Relaxed structures from a DFT study of In on Zr's site in HfZrO4 (P-1)

They can include metastable forms and reference structures, such as a clean host or a free molecule. Learned potentials proposed many of the starting structures, and made any amorphous part.

A periodic cell (Hf12InO48Zr11, charge +3), relaxed in HSE06:
72
Lattice="-6.0065 5.1987 -5.2178 -6.0416 -5.2094 -5.2139 -3.3502 0.0228 10.493" pbc="T T T"
O -9.033 0.533 -7.166
In -11.012 0.068 -6.608
O -8.911 1.593 -6.269
Hf -7.273 -2.585 -6.224
O -11.003 -1.387 -5.215
O -6.286 -3.958 -5.119
O -6.214 1.259 -5.126
O -11.432 1.307 -4.997
O -8.154 -1.643 -4.562
O -8.139 3.374 -4.522
Hf -9.827 -2.815 -4.124
Hf -9.898 2.395 -4.043
Zr -6.933 -0.187 -3.717
Zr -12.064 -0.281 -3.589
O -8.65 0.898 -3.431
O -5.387 3.777 -2.77
O -10.453 -1.382 -2.669
O -5.333 -1.295 -2.693
O -5.905 -3.76 -2.6
O -5.8 1.299 -2.491
O -10.948 1.331 -2.434
O -7.692 -0.916 -1.875
O -2.463 -0.884 -1.789
O -7.574 4.328 -1.797
O -12.754 -0.934 -1.726
Zr -9.368 0.202 -1.54
Zr -4.202 0.185 -1.518
Zr -14.428 0.201 -1.439
Hf -6.506 -2.317 -1.069
Hf -6.487 2.682 -1.054
O -3.067 1.824 -0.883
O -8.171 1.673 -0.765
O -8.16 -3.523 -0.728
O -9.975 -1.287 -0.07
O -4.887 -1.314 -0.093
O -5.33 1.224 0.131
O -10.452 1.253 0.125
O -7.262 -1.669 0.797
O -7.23 3.474 0.832
O -12.313 -1.665 0.966
Hf -8.899 -2.861 1.138
Hf -8.893 2.389 1.127
Zr -10.986 -0.22 1.423
Zr -0.99 -0.315 1.455
Zr -6.018 -0.226 1.56
O -2.628 0.842 1.772
O -7.683 -4.279 1.934
O -7.715 0.87 1.875
O -12.619 1.028 1.995
O -4.446 -1.371 2.543
O -9.504 3.862 2.537
O -9.813 -1.35 2.664
O -9.989 1.346 2.747
O -9.996 -3.901 2.779
O -4.901 1.32 2.781
O -6.809 -0.969 3.428
Zr -3.318 0.207 3.741
Zr -8.428 0.233 3.764
Hf -10.532 2.868 4.119
Hf -5.584 -2.395 4.213
Hf -5.514 2.768 4.191
O -7.232 1.714 4.501
O -7.229 -3.589 4.667
O -4.009 -1.278 5.139
O -9.105 -1.297 5.194
O -9.09 3.944 5.162
O -4.434 1.276 5.394
O -6.325 -1.704 6.09
Hf -8.095 -2.691 6.378
Hf -7.982 2.369 6.383
Zr -5.111 -0.216 6.794
O -6.813 0.88 7.092

A periodic cell (Hf12InO48Zr11, charge +2, net moment 1 μB), relaxed in HSE06:
72
Lattice="-6.0065 5.1987 -5.2178 -6.0416 -5.2094 -5.2139 -3.3502 0.0228 10.493" pbc="T T T"
O -8.54 -0.789 -7.054
O -9.149 1.899 -7.033
In -10.426 -0.028 -6.661
Hf -7.437 -2.392 -6.311
O -11.016 -1.388 -5.222
O -6.336 -3.921 -5.129
O -11.209 1.271 -5.075
O -6.267 1.285 -5.106
O -8.161 3.346 -4.558
O -8.142 -1.735 -4.42
Hf -4.861 -2.729 -4.16
Hf -9.856 -2.839 -4.088
Hf -9.895 2.452 -3.959
Zr -6.974 -0.203 -3.679
Zr -12.059 -0.252 -3.631
O -8.678 0.884 -3.435
O -10.488 -1.352 -2.665
O -5.381 -1.339 -2.692
O -5.396 3.786 -2.734
O -5.775 -3.924 -2.577
O -5.826 1.299 -2.474
O -10.959 1.345 -2.393
O -7.706 4.225 -1.874
O -12.823 -0.936 -1.797
O -7.687 -0.929 -1.808
O -2.482 -0.868 -1.804
Zr -9.376 0.186 -1.478
Zr -4.245 0.205 -1.493
Zr -14.488 0.258 -1.452
Hf -6.44 -2.409 -1.08
Hf -6.506 2.761 -1.063
O -3.094 1.748 -0.799
O -8.107 -3.574 -0.73
O -8.19 1.675 -0.746
O -10.014 -1.29 -0.059
O -4.861 -1.316 -0.087
O -5.379 1.219 0.147
O -10.488 1.251 0.205
O -7.2 -1.715 0.777
O -7.278 3.547 0.786
O -12.391 -1.595 0.86
Hf -8.9 -2.833 1.123
Hf -8.907 2.391 1.131
Zr -0.959 -0.263 1.496
Zr -11.031 -0.255 1.579
Zr -6.05 -0.222 1.556
O -2.63 0.841 1.818
O -7.699 0.908 1.883
O -7.671 -4.223 1.952
O -12.491 1.516 2.197
O -9.577 -1.337 2.535
O -9.537 3.89 2.542
O -4.488 -1.336 2.576
O -10.049 -3.834 2.77
O -4.914 1.343 2.785
O -9.959 1.365 2.794
O -6.822 -0.973 3.437
Zr -3.344 0.216 3.747
Zr -8.432 0.234 3.775
Hf -10.536 2.892 4.131
Hf -5.563 2.827 4.188
Hf -5.61 -2.397 4.251
O -7.253 1.711 4.523
O -7.226 -3.635 4.724
O -9.18 -1.256 5.165
O -4.054 -1.279 5.167
O -9.114 3.975 5.165
O -4.436 1.29 5.383
O -6.42 -1.633 6.063
Hf -8.024 2.383 6.386
Zr -5.142 -0.179 6.796
O -6.826 0.937 7.124

A periodic cell (Hf12InO48Zr11, charge +1), relaxed in DD-RSH-CAM:
72
Lattice="-6.0065 5.1987 -5.2178 -6.0416 -5.2094 -5.2139 -3.3502 0.0228 10.493" pbc="T T T"
O -8.536 -0.913 -7.077
O -9.136 1.754 -6.938
In -10.378 0.008 -6.685
Hf -7.403 -2.402 -6.292
O -11.01 -1.366 -5.249
O -6.281 -3.933 -5.091
O -6.263 1.271 -5.107
O -11.246 1.286 -5.033
O -8.178 3.353 -4.568
O -8.139 -1.721 -4.417
Hf -9.845 -2.827 -4.091
Hf -4.774 -2.759 -4.1
Hf -9.9 2.448 -3.964
Zr -6.964 -0.21 -3.681
Zr -12.062 -0.239 -3.644
O -8.667 0.896 -3.421
O -5.408 3.806 -2.752
O -10.505 -1.34 -2.675
O -5.374 -1.328 -2.694
O -5.812 -3.9 -2.543
O -5.818 1.314 -2.472
O -10.939 1.351 -2.381
O -7.717 4.216 -1.892
O -12.841 -0.95 -1.821
O -7.687 -0.932 -1.819
O -2.491 -0.823 -1.823
Zr -9.368 0.196 -1.475
Zr -4.229 0.224 -1.491
Zr -14.481 0.249 -1.437
Hf -6.436 -2.409 -1.078
Hf -6.499 2.779 -1.069
O -8.113 -3.569 -0.714
O -8.167 1.666 -0.733
O -3.057 1.719 -0.749
O -10.036 -1.28 -0.069
O -4.88 -1.301 -0.088
O -5.363 1.24 0.155
O -10.466 1.264 0.206
O -7.219 -1.691 0.766
O -12.416 -1.584 0.818
O -7.279 3.564 0.765
Hf -8.899 -2.819 1.135
Hf -8.908 2.39 1.13
Zr -0.953 -0.257 1.49
Zr -11.082 -0.246 1.601
Zr -6.055 -0.215 1.55
O -2.619 0.855 1.836
O -7.676 0.938 1.901
O -7.672 -4.22 1.961
O -12.551 1.319 2.166
O -9.572 -1.323 2.522
O -9.58 3.881 2.525
O -4.499 -1.33 2.561
O -10.019 -3.832 2.797
O -4.894 1.349 2.795
O -9.948 1.353 2.786
O -6.829 -0.975 3.404
Zr -3.332 0.224 3.748
Zr -8.444 0.228 3.774
Hf -10.637 2.869 4.085
Hf -5.569 2.836 4.188
Hf -5.612 -2.38 4.252
O -7.239 1.688 4.536
O -7.214 -3.624 4.713
O -4.049 -1.267 5.144
O -9.162 3.958 5.136
O -9.164 -1.273 5.176
O -4.431 1.303 5.401
O -6.416 -1.581 6.027
Hf -8.041 2.396 6.367
Zr -5.158 -0.166 6.786
O -6.821 0.985 7.145

A periodic cell (Hf12InO48Zr11, charge -1), relaxed in DD-RSH-CAM:
72
Lattice="-6.0065 5.1987 -5.2178 -6.0416 -5.2094 -5.2139 -3.3502 0.0228 10.493" pbc="T T T"
O -8.485 -0.93 -7.063
In -10.247 0.172 -6.736
Hf -7.362 -2.399 -6.306
Hf -7.372 2.803 -6.294
O -9.059 1.752 -5.956
O -10.964 -1.295 -5.283
O -6.253 -3.953 -5.094
O -6.243 1.256 -5.083
O -11.429 1.311 -5.001
O -8.119 -1.725 -4.421
O -8.1 3.497 -4.415
Hf -9.838 -2.811 -4.108
Hf -9.813 2.373 -4.112
Zr -12.056 -0.209 -3.669
Zr -6.925 -0.237 -3.68
O -8.614 0.887 -3.36
O -5.347 -1.35 -2.724
O -10.491 -1.343 -2.695
O -5.379 3.807 -2.739
O -5.859 -3.853 -2.497
O -5.802 1.319 -2.462
O -10.923 1.336 -2.428
O -12.806 -0.892 -1.78
O -7.663 -0.911 -1.802
O -2.532 -0.886 -1.825
O -7.663 4.309 -1.797
Zr -14.505 0.224 -1.468
Zr -9.355 0.222 -1.483
Zr -4.237 0.22 -1.505
Hf -6.454 -2.417 -1.069
Hf -6.458 2.825 -1.067
O -8.197 -3.487 -0.752
O -3.042 1.712 -0.77
O -8.162 1.707 -0.743
O -10.052 -1.267 -0.089
O -4.915 -1.26 -0.108
O -10.473 1.284 0.168
O -5.356 1.271 0.152
O -12.367 -1.713 0.826
O -7.237 -1.698 0.808
O -7.224 3.507 0.812
Hf -8.936 -2.807 1.128
Hf -8.922 2.397 1.132
Zr -6.037 -0.223 1.545
Zr -0.889 -0.213 1.539
Zr -11.172 -0.213 1.567
O -12.832 0.921 1.818
O -2.609 0.891 1.841
O -7.762 -4.304 1.866
O -7.726 0.909 1.865
O -9.56 -1.333 2.521
O -4.479 -1.337 2.513
O -9.588 3.877 2.519
O -10.063 -3.848 2.782
O -10.029 1.359 2.79
O -4.914 1.356 2.765
O -6.775 -0.882 3.432
Zr -8.478 0.228 3.745
Zr -3.342 0.232 3.721
Hf -5.586 -2.379 4.168
Hf -5.575 2.829 4.168
O -7.306 -3.466 4.463
O -7.279 1.717 4.481
O -4.023 -1.258 5.125
O -9.135 3.944 5.143
O -9.156 -1.257 5.152
O -4.466 1.284 5.382
O -6.34 -1.686 6.039
Hf -8.044 -2.821 6.373
Hf -8.041 2.401 6.363
Zr -5.146 -0.207 6.784
O -6.841 0.915 7.101

A periodic cell (Hf12InO48Zr11, net moment 1 μB), relaxed in DD-RSH-CAM:
72
Lattice="-6.0065 5.1987 -5.2178 -6.0416 -5.2094 -5.2139 -3.3502 0.0228 10.493" pbc="T T T"
O -8.497 -0.913 -7.04
In -10.326 0.07 -6.783
Hf -7.373 -2.395 -6.297
O -8.996 1.662 -5.97
O -10.983 -1.321 -5.296
O -6.252 -3.946 -5.089
O -6.26 1.278 -5.092
O -11.366 1.31 -5.019
O -8.104 3.492 -4.454
O -8.124 -1.735 -4.414
Hf -9.844 -2.815 -4.112
Hf -9.851 2.421 -4.039
Zr -12.055 -0.215 -3.684
Zr -6.931 -0.239 -3.688
O -8.636 0.896 -3.432
O -5.411 3.782 -2.754
O -5.357 -1.359 -2.714
O -10.493 -1.333 -2.705
O -5.871 -3.87 -2.487
O -5.797 1.297 -2.463
O -10.917 1.36 -2.424
O -2.553 -0.983 -1.835
O -12.796 -0.881 -1.79
O -7.672 -0.902 -1.814
O -7.678 4.297 -1.806
Zr -9.371 0.203 -1.488
Zr -4.234 0.201 -1.497
Zr -14.469 0.266 -1.471
Hf -6.464 -2.413 -1.067
Hf -6.482 2.8 -1.072
O -8.183 1.699 -0.759
O -3.035 1.686 -0.767
O -8.189 -3.488 -0.744
O -10.056 -1.262 -0.091
O -4.884 -1.296 -0.101
O -5.36 1.249 0.143
O -10.484 1.283 0.174
O -12.372 -1.7 0.839
O -7.231 -1.691 0.801
O -7.234 3.507 0.804
Hf -8.939 -2.797 1.128
Hf -8.922 2.394 1.121
Zr -6.053 -0.209 1.548
Zr -0.924 -0.21 1.534
Zr -11.18 -0.2 1.582
O -7.737 -4.277 1.869
O -7.728 0.91 1.864
O -2.623 0.89 1.851
O -12.833 0.954 1.876
O -9.575 -1.324 2.523
O -4.48 -1.326 2.533
O -9.562 3.897 2.535
O -10.056 -3.847 2.788
O -10.015 1.387 2.79
O -4.917 1.362 2.769
O -6.783 -0.881 3.429
Zr -8.48 0.222 3.748
Zr -3.344 0.244 3.738
Hf -5.591 -2.364 4.196
Hf -5.58 2.833 4.17
Hf -10.577 2.897 4.178
O -7.292 -3.461 4.489
O -7.286 1.72 4.488
O -4.024 -1.252 5.144
O -9.102 3.967 5.141
O -9.162 -1.247 5.16
O -4.466 1.29 5.388
O -6.35 -1.667 6.04
Hf -8.052 -2.811 6.383
Hf -8.021 2.379 6.373
Zr -5.14 -0.206 6.783
O -6.826 0.91 7.125

A periodic cell (Hf12InO48Zr11, charge +3), relaxed in DD-RSH-CAM:
72
Lattice="-6.0065 5.1987 -5.2178 -6.0416 -5.2094 -5.2139 -3.3502 0.0228 10.493" pbc="T T T"
O -9.002 0.505 -7.235
In -10.96 0.073 -6.598
O -8.885 1.525 -6.305
Hf -7.266 -2.593 -6.216
O -11.017 -1.393 -5.225
O -6.276 -3.956 -5.104
O -6.203 1.256 -5.119
O -11.404 1.303 -4.989
O -8.167 -1.623 -4.585
O -8.155 3.382 -4.545
Hf -9.824 -2.815 -4.124
Hf -9.904 2.413 -4.019
Zr -6.943 -0.187 -3.72
Zr -12.069 -0.278 -3.59
O -8.639 0.921 -3.408
O -5.398 3.791 -2.767
O -10.47 -1.374 -2.676
O -5.352 -1.288 -2.699
O -5.875 -3.768 -2.58
O -5.79 1.302 -2.483
O -10.936 1.334 -2.421
O -7.707 -0.94 -1.897
O -2.486 -0.913 -1.816
O -7.616 4.286 -1.831
O -12.77 -0.948 -1.744
Zr -9.362 0.203 -1.539
Zr -4.206 0.184 -1.515
Zr -14.424 0.201 -1.435
Hf -6.511 -2.322 -1.068
Hf -6.493 2.688 -1.055
O -3.046 1.785 -0.848
O -8.143 -3.548 -0.704
O -8.15 1.642 -0.736
O -9.986 -1.288 -0.078
O -4.902 -1.316 -0.095
O -5.321 1.226 0.142
O -10.438 1.259 0.127
O -7.274 -1.653 0.782
O -7.248 3.504 0.808
O -12.324 -1.648 0.95
Hf -8.893 -2.866 1.144
Hf -8.888 2.393 1.127
Zr -10.981 -0.219 1.411
Zr -1.001 -0.318 1.462
Zr -6.033 -0.217 1.56
O -2.61 0.864 1.799
O -7.695 0.899 1.901
O -7.671 -4.265 1.955
O -12.593 1.048 1.969
O -4.47 -1.357 2.54
O -9.525 3.862 2.538
O -9.826 -1.356 2.657
O -9.969 1.343 2.746
O -9.985 -3.909 2.792
O -4.887 1.323 2.789
O -6.823 -0.972 3.416
Zr -3.318 0.209 3.745
Zr -8.424 0.238 3.769
Hf -10.546 2.861 4.115
Hf -5.595 -2.39 4.214
Hf -5.519 2.768 4.191
O -7.225 1.703 4.525
O -7.233 -3.588 4.671
O -4.024 -1.276 5.137
O -9.112 -1.302 5.192
O -9.111 3.945 5.156
O -4.425 1.283 5.403
O -6.342 -1.682 6.069
Hf -8.096 -2.685 6.384
Hf -7.985 2.373 6.388
Zr -5.119 -0.213 6.795
O -6.804 0.901 7.117

A periodic cell (Hf12InO48Zr11, charge +2, net moment 1 μB), relaxed in DD-RSH-CAM:
72
Lattice="-6.0065 5.1987 -5.2178 -6.0416 -5.2094 -5.2139 -3.3502 0.0228 10.493" pbc="T T T"
O -8.557 -0.803 -7.076
O -9.147 1.882 -7.06
In -10.44 -0.047 -6.663
Hf -7.442 -2.392 -6.31
O -11.031 -1.398 -5.225
O -6.331 -3.913 -5.129
O -11.188 1.264 -5.073
O -6.255 1.29 -5.096
O -8.165 3.358 -4.568
O -8.154 -1.713 -4.436
Hf -4.859 -2.718 -4.169
Hf -9.853 -2.836 -4.088
Hf -9.893 2.455 -3.953
Zr -6.982 -0.198 -3.673
Zr -12.064 -0.255 -3.63
O -8.664 0.904 -3.413
O -10.499 -1.346 -2.67
O -5.392 -1.339 -2.699
O -5.411 3.782 -2.741
O -5.759 -3.925 -2.579
O -5.813 1.291 -2.464
O -10.943 1.35 -2.387
O -7.712 4.216 -1.883
O -12.828 -0.941 -1.808
O -7.696 -0.942 -1.823
O -2.485 -0.872 -1.815
Zr -9.376 0.187 -1.48
Zr -4.234 0.2 -1.487
Zr -14.479 0.265 -1.451
Hf -6.442 -2.407 -1.078
Hf -6.514 2.752 -1.063
O -3.084 1.735 -0.78
O -8.096 -3.586 -0.715
O -8.184 1.658 -0.727
O -10.02 -1.293 -0.064
O -4.87 -1.323 -0.092
O -10.482 1.247 0.213
O -5.366 1.215 0.154
O -7.208 -1.705 0.764
O -12.391 -1.594 0.847
O -7.285 3.552 0.778
Hf -8.894 -2.838 1.124
Hf -8.909 2.391 1.136
Zr -0.958 -0.256 1.503
Zr -11.027 -0.268 1.575
Zr -6.055 -0.221 1.552
O -2.614 0.857 1.838
O -7.691 0.918 1.901
O -7.661 -4.219 1.961
O -12.49 1.499 2.208
O -9.586 -1.336 2.529
O -9.55 3.895 2.541
O -4.498 -1.326 2.57
O -10.034 -3.836 2.775
O -4.898 1.344 2.791
O -9.955 1.366 2.803
O -6.83 -0.974 3.418
Zr -8.433 0.239 3.774
Zr -3.337 0.214 3.751
Hf -10.534 2.899 4.134
Hf -5.567 2.827 4.188
Hf -5.617 -2.39 4.252
O -7.247 1.701 4.536
O -7.226 -3.629 4.726
O -9.191 -1.253 5.164
O -4.06 -1.283 5.162
O -9.125 3.984 5.158
O -4.426 1.287 5.387
O -6.427 -1.616 6.045
Hf -8.02 2.384 6.39
Zr -5.152 -0.182 6.794
O -6.821 0.947 7.141
